Relaxed structures: Os(0001) on La-ended La2SiO5(010) (X1 oxyorthosilicate structure)

The metal film is strained to fit the substrate, and the learned potential PET-MAD placed it. DFT then relaxed the substrate's upper half and the film's two nearest planes, with the rest of the film rigid.

The substrate's slab alone (16 La, 40 O and 8 Si atoms), relaxed in r2SCAN+rVV10:
64
Lattice="7.0313 0 0 2.9526 8.806 0 0 0 34.3475" pbc="T T F"
O 2.617 0.568 5.5
O 3.69 7.233 5.8
O 7.977 7.459 6.141
Si 4.414 8.622 6.276
O 2.102 5.086 6.354
La 6.723 4.484 6.644
Si 2.289 6.706 6.583
O 7.289 0.803 6.786
La 4.588 0.858 6.802
O 4.977 3.192 6.811
O 5.32 8.224 7.728
O 2.571 6.842 8.183
La 3.194 4.381 8.369
O 5.388 5.584 8.367
O 7.787 3.578 8.479
O 3.207 1.915 8.947
Si 5.433 7.104 8.93
La 0.941 1.282 8.968
O 5.58 0.983 9.232
O 6.78 7.083 9.864
O 4.339 7.59 10.015
Si 4.402 1.766 10.079
O 4.752 3.325 10.448
La 6.888 4.609 10.467
O 2.148 5.282 10.501
La 9.002 7.651 10.564
O 0.614 0.857 11.379
O 4.041 0.889 11.376
La 5.482 7.832 12.122
O 8.11 3.354 12.268
La 3.38 4.519 12.341
O 5.646 5.406 12.32
Si 0.895 1.774 12.667
O 3.283 6.984 12.775
O 7.831 7.571 12.915
O 2.147 1.179 13.518
O 6.706 1.792 13.766
Si 9.061 7.005 13.836
O 4.338 3.321 14.171
La 4.503 0.957 14.342
La 6.569 4.299 14.269
O 1.845 5.434 14.259
O 5.835 7.912 15.052
O 9.223 7.978 15.123
La 0.997 0.975 15.729
O 5.125 5.47 15.907
O 7.824 3.319 16.047
La 3.049 4.144 16.075
Si 5.516 6.99 16.335
O 3.269 1.676 16.451
O 5.813 1.266 16.901
O 4.33 7.792 17.196
O 6.694 6.799 17.457
Si 4.403 1.666 17.665
O 2.128 5.362 17.801
La 8.902 7.662 17.831
O 4.443 3.22 18.178
La 6.877 4.27 18.257
O 4.141 0.523 18.777
La 5.298 7.689 19.444
O 5.494 5.557 19.737
O 3.088 7.181 19.732
O 1.265 3.602 19.756
La 3.172 4.736 19.772

The strained film alone (40 Os atoms), relaxed in r2SCAN+rVV10:
40
Lattice="7.0313 0 0 2.9526 8.806 0 0 0 34.3475" pbc="T T F"
Os 6.636 0.02 22.044
Os 4.119 0.901 22.044
Os 1.601 1.781 22.044
Os 6.116 2.662 22.044
Os 3.598 3.543 22.044
Os 8.112 4.423 22.044
Os 5.595 5.304 22.044
Os 3.078 6.184 22.044
Os 7.592 7.065 22.044
Os 5.075 7.946 22.044
Os 2.611 0.607 24.163
Os 7.125 1.487 24.163
Os 4.607 2.368 24.163
Os 2.09 3.249 24.163
Os 6.604 4.129 24.163
Os 4.087 5.01 24.163
Os 8.601 5.89 24.163
Os 6.084 6.771 24.163
Os 3.566 7.652 24.163
Os 8.08 8.532 24.163
Os 6.64 0.015 26.338
Os 4.123 0.896 26.338
Os 1.606 1.777 26.338
Os 6.12 2.657 26.338
Os 3.602 3.538 26.338
Os 8.116 4.418 26.338
Os 5.599 5.299 26.338
Os 3.082 6.18 26.338
Os 7.596 7.06 26.338
Os 5.079 7.941 26.338
Os 2.618 0.602 28.494
Os 7.132 1.483 28.494
Os 4.615 2.364 28.494
Os 2.098 3.244 28.494
Os 6.612 4.125 28.494
Os 4.094 5.005 28.494
Os 8.608 5.886 28.494
Os 6.091 6.767 28.494
Os 3.574 7.647 28.494
Os 8.088 8.528 28.494
